Relaxed structures from a DFT study of one He atom in amorphous Si4O5N2

They can include metastable forms, forms that only their symmetry keeps from distorting, and reference structures, such as a clean host or a free molecule. Many lattices were held, and may come from another functional. Learned potentials proposed many of the starting structures, and made any amorphous part.

A cell of the film with one added He (1 He, 20 N, 50 O and 40 Si atoms), relaxed in r2SCAN+rVV10:
111
Lattice="11.4349 -0.0912 0.0639 -0.0918 11.4043 0.1485 0.0654 0.1486 11.1513" pbc="T T T"
O 7.428 5.519 0.283
Si 4.658 2.616 0.383
Si 1.976 7.771 0.419
Si 1.474 10.511 0.405
O 6.22 3.074 0.584
O 0.442 7.326 0.602
Si 7.667 2.35 0.74
N 3.495 3.809 0.914
O 9.156 7.465 0.864
N 2.957 6.516 1.046
N 7.188 0.729 1.096
O 11.006 2.247 1.111
N 2.442 9.303 1.109
O 7.668 9.538 1.223
N 9.731 11.21 1.172
N 4.302 1.183 1.286
O 10.204 5.156 1.261
N 5.599 7.319 1.323
O 0.958 0.048 1.405
Si 10.53 6.759 1.371
Si 5.684 0.287 1.801
Si 11.031 0.765 1.802
Si 8.192 10.944 1.84
Si 6.459 8.709 1.924
O 8.464 3.073 1.958
N 5.27 9.98 1.984
Si 4.178 6.835 2.225
Si 9.259 4.41 2.36
Si 3.62 9.631 2.384
Si 3.279 4.06 2.648
Si 3.379 1.218 2.77
O 8.11 5.452 2.859
O 1.823 1.577 3.045
O 1.704 4.376 3.017
O 10.835 7.108 2.953
O 3.734 8.152 3.111
N 4.322 5.375 3.158
O 7.288 8.108 3.224
O 3.21 10.975 3.246
O 5.761 0.77 3.392
O 10.825 0.904 3.403
O 3.867 2.711 3.371
O 10.365 4.043 3.488
O 7.983 11.042 3.516
Si 7.753 6.689 3.836
Si 0.429 4.246 4.033
Si 0.71 1.432 4.192
Si 7.044 0.495 4.368
Si 10.771 6.87 4.536
Si 5.208 5.234 4.633
O 6.451 6.278 4.73
O 7.746 1.94 4.75
O 0.58 2.878 4.907
O 5.886 3.787 4.937
N 9.101 6.67 4.908
N 0.336 5.613 5.055
O 1.121 0.333 5.266
O -0.024 8.178 5.334
Si 7.157 3.13 5.696
O 4.186 5.59 5.837
N 6.251 11.301 6.011
O 8.202 4.316 6.1
Si 8.706 5.834 6.331
Si 0.433 5.591 6.751
Si 0.409 8.384 6.897
O 1.389 9.65 6.942
Si 0.777 11.148 6.875
O 6.682 2.385 7.065
Si 5.813 1.008 7.18
O 10.228 5.76 7.169
O 8.27 10.002 7.282
Si 6.676 10.184 7.299
O 10.626 11.044 7.273
Si 4.437 5.61 7.436
O 4.301 1.538 7.532
He 10.001 2.551 7.465
N 8.205 6.923 7.506
N 1.1 6.951 7.533
O 0.95 4.325 7.57
O 6.081 8.691 7.552
O 1.595 0.586 7.845
O 5.939 5.987 7.819
N 10.453 8.49 7.925
O 4.044 4.141 7.96
Si 9.666 9.993 8.049
O 3.62 6.83 8.088
Si 6.749 7.34 8.243
Si 9.703 7 8.347
O 6.141 11.269 8.433
Si 3.821 2.682 8.606
Si 2.21 6.856 8.855
N 2.193 2.648 9.201
Si 1.264 4.064 9.172
Si 1.426 1.136 9.343
O 9.378 10.392 9.612
N 2.154 5.39 9.819
N 9.804 6.362 9.811
O 4.711 2.507 9.937
N 7.031 7.499 9.933
O 2.22 8.063 9.934
N 11.212 1.056 9.982
O 11.271 3.723 9.962
O 2.352 0.187 10.297
O 4.857 5.718 10.52
O 8.894 2.528 10.698
Si 10.539 2.492 10.703
Si 8.527 6.781 10.734
Si 10.399 10.974 10.719
O 0.222 10.027 10.798
Si 3.345 5.374 11.103
Si 6.141 6.549 11.082

A cell of the film with one added He (1 He, 20 N, 50 O and 40 Si atoms), relaxed in r2SCAN+rVV10:
111
Lattice="11.4349 -0.0912 0.0639 -0.0918 11.4043 0.1485 0.0654 0.1486 11.1513" pbc="T T T"
O 7.429 5.522 0.285
Si 4.659 2.618 0.385
Si 1.976 7.773 0.422
Si 1.474 10.513 0.407
O 6.221 3.077 0.587
O 0.443 7.329 0.605
Si 7.668 2.353 0.741
N 3.496 3.812 0.916
O 9.156 7.469 0.865
N 2.958 6.519 1.047
N 7.188 0.732 1.096
O 11.007 2.25 1.11
N 2.441 9.305 1.114
O 7.668 9.541 1.223
N 9.731 11.213 1.172
N 4.303 1.185 1.288
O 10.204 5.16 1.261
N 5.6 7.323 1.325
O 0.958 0.051 1.407
Si 10.53 6.762 1.373
Si 5.684 0.29 1.804
Si 11.031 0.768 1.803
Si 8.192 10.947 1.839
Si 6.46 8.712 1.927
O 8.466 3.076 1.959
N 5.271 9.983 1.99
Si 4.179 6.838 2.227
Si 9.26 4.413 2.361
Si 3.621 9.634 2.388
Si 3.281 4.063 2.649
Si 3.379 1.221 2.772
O 8.11 5.455 2.862
O 1.824 1.581 3.046
O 1.706 4.379 3.018
O 10.835 7.11 2.954
O 3.735 8.154 3.113
N 4.324 5.378 3.16
O 7.29 8.111 3.226
O 3.21 10.979 3.249
O 5.763 0.776 3.393
O 10.826 0.909 3.404
O 3.868 2.714 3.373
O 10.367 4.046 3.487
O 7.985 11.045 3.515
Si 7.755 6.692 3.839
Si 0.43 4.249 4.034
Si 0.711 1.435 4.192
Si 7.048 0.5 4.367
Si 10.773 6.873 4.537
Si 5.211 5.237 4.635
O 7.751 1.944 4.749
O 6.453 6.283 4.733
O 0.581 2.881 4.908
O 5.893 3.792 4.937
N 9.104 6.673 4.91
N 0.338 5.616 5.056
O 1.122 0.336 5.266
O -0.021 8.181 5.335
Si 7.164 3.134 5.696
O 4.188 5.591 5.839
N 6.256 11.305 6.01
O 8.211 4.317 6.104
Si 8.71 5.838 6.334
Si 0.436 5.593 6.752
Si 0.413 8.386 6.897
O 1.393 9.653 6.941
Si 0.783 11.151 6.876
O 6.688 2.39 7.065
Si 5.821 1.014 7.181
O 10.232 5.766 7.17
O 8.278 10.004 7.277
Si 6.685 10.19 7.298
O 10.632 11.051 7.278
Si 4.44 5.613 7.439
O 4.309 1.541 7.535
N 8.209 6.928 7.508
N 1.104 6.953 7.533
O 0.95 4.325 7.57
O 6.087 8.698 7.554
O 1.604 0.587 7.845
O 5.942 5.992 7.819
N 10.459 8.494 7.926
O 4.049 4.144 7.964
Si 9.672 9.996 8.049
O 3.623 6.832 8.092
Si 6.752 7.345 8.244
Si 9.707 7.004 8.349
O 6.158 11.279 8.433
Si 3.824 2.684 8.608
Si 2.212 6.858 8.857
N 2.196 2.65 9.201
Si 1.266 4.065 9.173
Si 1.429 1.138 9.343
O 9.379 10.393 9.612
N 2.155 5.391 9.82
N 9.807 6.367 9.813
O 4.713 2.508 9.94
N 7.033 7.502 9.935
O 2.217 8.064 9.936
N 11.213 1.059 9.98
O 11.272 3.725 9.96
He 4.647 9.621 10.082
O 2.353 0.188 10.3
O 4.859 5.721 10.521
O 8.894 2.531 10.699
Si 10.539 2.494 10.702
Si 8.529 6.785 10.735
Si 10.4 10.977 10.719
O 0.223 10.03 10.8
Si 3.346 5.376 11.105
Si 6.143 6.552 11.084

A cell of the film with one added He (1 He, 20 N, 50 O and 40 Si atoms), relaxed in r2SCAN+rVV10:
111
Lattice="11.4349 -0.0912 0.0639 -0.0918 11.4043 0.1485 0.0654 0.1486 11.1513" pbc="T T T"
O 7.429 5.521 0.282
Si 4.66 2.618 0.385
Si 1.976 7.771 0.421
Si 1.474 10.513 0.408
O 6.221 3.076 0.587
O 0.442 7.329 0.603
Si 7.668 2.352 0.741
N 3.496 3.811 0.915
O 9.156 7.468 0.864
N 2.958 6.518 1.046
N 7.189 0.731 1.096
O 11.008 2.248 1.109
N 2.443 9.304 1.11
O 7.668 9.54 1.223
N 9.731 11.213 1.171
N 4.303 1.186 1.287
O 10.203 5.159 1.259
N 5.6 7.321 1.323
O 0.955 0.045 1.411
Si 10.529 6.761 1.37
Si 5.684 0.289 1.802
Si 11.03 0.767 1.803
Si 8.192 10.946 1.839
Si 6.46 8.711 1.924
O 8.466 3.075 1.959
N 5.271 9.982 1.985
Si 4.179 6.837 2.225
Si 9.259 4.412 2.36
Si 3.621 9.633 2.385
Si 3.28 4.062 2.648
Si 3.379 1.22 2.771
O 8.109 5.454 2.86
O 1.823 1.58 3.044
O 1.706 4.379 3.016
O 10.834 7.109 2.952
O 3.735 8.153 3.111
N 4.323 5.377 3.159
O 7.288 8.111 3.225
O 3.21 10.977 3.246
O 5.762 0.772 3.393
O 10.825 0.909 3.404
O 3.868 2.714 3.373
O 10.367 4.047 3.486
O 7.985 11.044 3.515
Si 7.754 6.692 3.837
Si 0.43 4.249 4.032
Si 0.711 1.436 4.191
Si 7.047 0.499 4.368
Si 10.772 6.871 4.535
Si 5.21 5.236 4.634
O 7.75 1.943 4.749
O 6.452 6.282 4.731
O 0.581 2.882 4.906
O 5.892 3.791 4.937
N 9.102 6.672 4.908
N 0.338 5.616 5.054
O 1.124 0.339 5.268
O -0.023 8.18 5.332
Si 7.163 3.133 5.695
O 4.187 5.59 5.838
N 6.256 11.305 6.012
O 8.212 4.316 6.103
Si 8.71 5.837 6.333
Si 0.436 5.592 6.75
Si 0.412 8.385 6.894
O 1.39 9.652 6.933
Si 0.783 11.151 6.875
O 6.689 2.391 7.066
Si 5.824 1.013 7.184
O 10.232 5.765 7.169
O 8.281 10.003 7.273
Si 6.689 10.189 7.298
O 10.633 11.052 7.279
Si 4.44 5.612 7.437
O 4.311 1.538 7.537
N 8.209 6.926 7.508
N 1.104 6.953 7.531
O 0.949 4.325 7.569
O 6.091 8.698 7.552
O 1.606 0.58 7.849
O 5.942 5.992 7.817
N 10.46 8.493 7.926
O 4.049 4.143 7.962
Si 9.673 9.996 8.048
O 3.623 6.832 8.09
Si 6.753 7.345 8.242
Si 9.707 7.004 8.347
O 6.168 11.279 8.435
He 3.682 9.984 8.492
Si 3.825 2.683 8.607
Si 2.212 6.857 8.855
N 2.195 2.649 9.198
Si 1.266 4.064 9.171
Si 1.429 1.137 9.344
O 9.379 10.392 9.611
N 2.155 5.39 9.818
N 9.807 6.367 9.812
O 4.713 2.509 9.94
N 7.032 7.502 9.934
O 2.218 8.062 9.935
N 11.213 1.058 9.979
O 11.272 3.724 9.96
O 2.353 0.194 10.306
O 4.858 5.72 10.52
O 8.895 2.531 10.699
Si 10.54 2.494 10.702
Si 8.528 6.784 10.734
Si 10.399 10.976 10.718
O 0.223 10.03 10.797
Si 3.346 5.375 11.104
Si 6.143 6.551 11.082

A cell of the film with one added He (1 He, 20 N, 50 O and 40 Si atoms), relaxed in r2SCAN+rVV10:
111
Lattice="11.4349 -0.0912 0.0639 -0.0918 11.4043 0.1485 0.0654 0.1486 11.1513" pbc="T T T"
O 7.459 5.519 0.279
Si 4.686 2.618 0.38
Si 2.005 7.773 0.415
Si 1.501 10.513 0.396
O 6.247 3.076 0.582
O 0.471 7.329 0.598
Si 7.695 2.353 0.736
N 3.522 3.81 0.911
O 9.184 7.468 0.86
N 2.986 6.518 1.04
N 7.216 0.732 1.092
O 11.033 2.25 1.102
N 2.47 9.306 1.103
O 7.696 9.54 1.22
N 9.758 11.212 1.166
N 4.33 1.185 1.282
O 10.232 5.161 1.256
N 5.63 7.319 1.321
O 0.986 0.053 1.395
Si 10.558 6.763 1.367
Si 5.711 0.289 1.798
Si 11.058 0.768 1.794
Si 8.22 10.947 1.835
Si 6.487 8.711 1.921
O 8.492 3.078 1.953
N 5.297 9.982 1.979
Si 4.207 6.836 2.22
Si 9.286 4.414 2.356
Si 3.647 9.634 2.378
Si 3.307 4.061 2.644
Si 3.405 1.219 2.766
O 8.137 5.457 2.856
O 10.863 7.111 2.949
O 1.85 1.58 3.039
O 1.732 4.378 3.012
O 3.761 8.153 3.103
N 4.351 5.376 3.154
O 7.316 8.113 3.224
O 3.237 10.977 3.242
O 5.79 0.771 3.388
O 10.851 0.909 3.394
O 3.894 2.712 3.368
O 10.393 4.049 3.483
O 8.013 11.043 3.511
Si 7.781 6.693 3.834
Si 0.456 4.249 4.028
Si 0.735 1.435 4.184
Si 7.073 0.496 4.364
Si 10.8 6.872 4.532
Si 5.238 5.235 4.629
O 7.776 1.94 4.746
O 6.479 6.283 4.727
O 0.607 2.88 4.901
O 5.92 3.791 4.933
N 9.131 6.671 4.905
N 0.366 5.617 5.05
O 1.142 0.333 5.257
O 0.004 8.181 5.33
Si 7.189 3.13 5.693
O 4.215 5.59 5.833
He 3.877 8.888 5.834
N 6.28 11.301 6.006
O 8.238 4.313 6.101
Si 8.737 5.834 6.329
Si 0.464 5.594 6.746
Si 0.437 8.388 6.893
O 1.411 9.658 6.94
Si 0.8 11.155 6.869
O 6.711 2.384 7.061
Si 5.842 1.008 7.176
O 10.26 5.764 7.165
O 8.3 10.003 7.273
Si 6.707 10.184 7.295
O 10.65 11.053 7.273
Si 4.467 5.609 7.433
O 4.331 1.537 7.53
N 8.235 6.922 7.504
N 1.13 6.955 7.528
O 6.115 8.692 7.55
O 0.979 4.326 7.564
O 1.622 0.597 7.832
O 5.969 5.987 7.815
N 10.482 8.493 7.921
O 4.074 4.14 7.957
Si 9.694 9.995 8.044
O 3.65 6.829 8.085
Si 6.779 7.34 8.24
Si 9.733 7.002 8.343
O 6.173 11.27 8.429
Si 3.85 2.682 8.604
Si 2.239 6.858 8.851
N 2.221 2.65 9.198
Si 1.292 4.066 9.167
Si 1.452 1.139 9.334
O 9.402 10.392 9.607
N 2.181 5.392 9.814
N 9.835 6.366 9.808
O 4.74 2.507 9.935
N 7.06 7.499 9.931
O 2.25 8.065 9.929
N 11.237 1.058 9.973
O 11.297 3.725 9.952
O 2.378 0.185 10.285
O 4.887 5.718 10.517
O 8.919 2.531 10.693
Si 10.564 2.494 10.694
Si 8.557 6.783 10.73
Si 10.425 10.976 10.713
O 0.248 10.029 10.791
Si 3.373 5.375 11.099
Si 6.172 6.548 11.08

A cell of the film with one added He (1 He, 20 N, 50 O and 40 Si atoms), relaxed in r2SCAN+rVV10:
111
Lattice="11.4349 -0.0912 0.0639 -0.0918 11.4043 0.1485 0.0654 0.1486 11.1513" pbc="T T T"
O 7.402 5.51 0.287
Si 4.63 2.609 0.387
Si 1.95 7.764 0.427
Si 1.447 10.506 0.411
O 6.191 3.069 0.59
O 0.417 7.318 0.607
Si 7.638 2.345 0.74
N 3.468 3.802 0.92
O 9.131 7.454 0.871
N 7.157 0.723 1.09
O 10.979 2.247 1.104
N 2.932 6.51 1.052
N 2.414 9.297 1.118
O 7.643 9.531 1.222
N 9.703 11.208 1.177
N 4.271 1.174 1.287
O 10.18 5.146 1.265
N 5.575 7.311 1.327
O 0.932 0.051 1.406
Si 10.505 6.749 1.377
Si 5.654 0.279 1.799
Si 11.003 0.767 1.8
Si 8.16 10.941 1.836
Si 6.436 8.7 1.926
O 8.44 3.062 1.958
N 5.245 9.971 1.987
Si 4.154 6.828 2.23
Si 9.237 4.397 2.364
Si 3.596 9.623 2.39
Si 3.256 4.052 2.653
Si 3.36 1.208 2.78
O 8.088 5.44 2.865
O 1.681 4.364 3.023
O 10.813 7.095 2.959
O 1.805 1.563 3.062
O 3.711 8.144 3.116
N 4.298 5.368 3.163
O 7.268 8.099 3.225
O 3.188 10.965 3.253
O 5.722 0.767 3.391
O 10.798 0.916 3.399
O 3.847 2.705 3.375
O 10.344 4.029 3.49
O 7.937 11.04 3.508
Si 7.733 6.68 3.84
Si 0.406 4.231 4.04
Si 0.682 1.422 4.198
Si 7.006 0.491 4.367
Si 10.753 6.853 4.542
Si 5.184 5.229 4.639
O 6.429 6.271 4.734
O 7.712 1.932 4.751
He 9.897 10.052 4.817
O 0.558 2.866 4.917
O 5.859 3.782 4.948
N 9.081 6.66 4.913
N 0.313 5.596 5.062
O 1.067 0.31 5.269
O -0.029 8.151 5.343
Si 7.131 3.121 5.703
O 4.16 5.588 5.841
N 6.221 11.292 6.012
O 8.183 4.301 6.107
Si 8.683 5.822 6.335
Si 0.409 5.58 6.758
Si 0.384 8.372 6.907
Si 0.745 11.141 6.888
O 1.356 9.644 6.957
O 6.656 2.373 7.071
Si 5.783 0.999 7.184
O 10.204 5.75 7.174
O 8.243 9.999 7.292
Si 6.648 10.175 7.301
O 10.599 11.046 7.311
Si 4.41 5.602 7.441
O 4.273 1.532 7.536
N 1.072 6.94 7.546
N 8.178 6.91 7.509
O 0.928 4.313 7.574
O 6.057 8.68 7.551
O 1.576 0.59 7.841
O 5.912 5.976 7.825
N 10.422 8.481 7.925
O 4.013 4.133 7.963
O 3.593 6.82 8.096
Si 9.637 9.982 8.064
Si 6.723 7.329 8.245
Si 9.676 6.989 8.35
O 6.109 11.258 8.435
Si 3.793 2.675 8.612
Si 2.184 6.847 8.865
N 2.167 2.64 9.212
Si 1.238 4.055 9.178
Si 1.399 1.128 9.344
O 9.345 10.372 9.629
N 2.126 5.381 9.827
N 9.779 6.355 9.816
O 4.686 2.502 9.941
N 7.005 7.49 9.936
O 2.196 8.056 9.942
N 11.183 1.046 9.981
O 11.239 3.715 9.954
O 2.323 0.173 10.296
O 4.83 5.71 10.525
O 8.863 2.522 10.696
Si 10.508 2.485 10.697
Si 8.502 6.773 10.739
Si 10.371 10.965 10.726
O 0.194 10.019 10.809
Si 3.318 5.366 11.11
Si 6.116 6.541 11.086
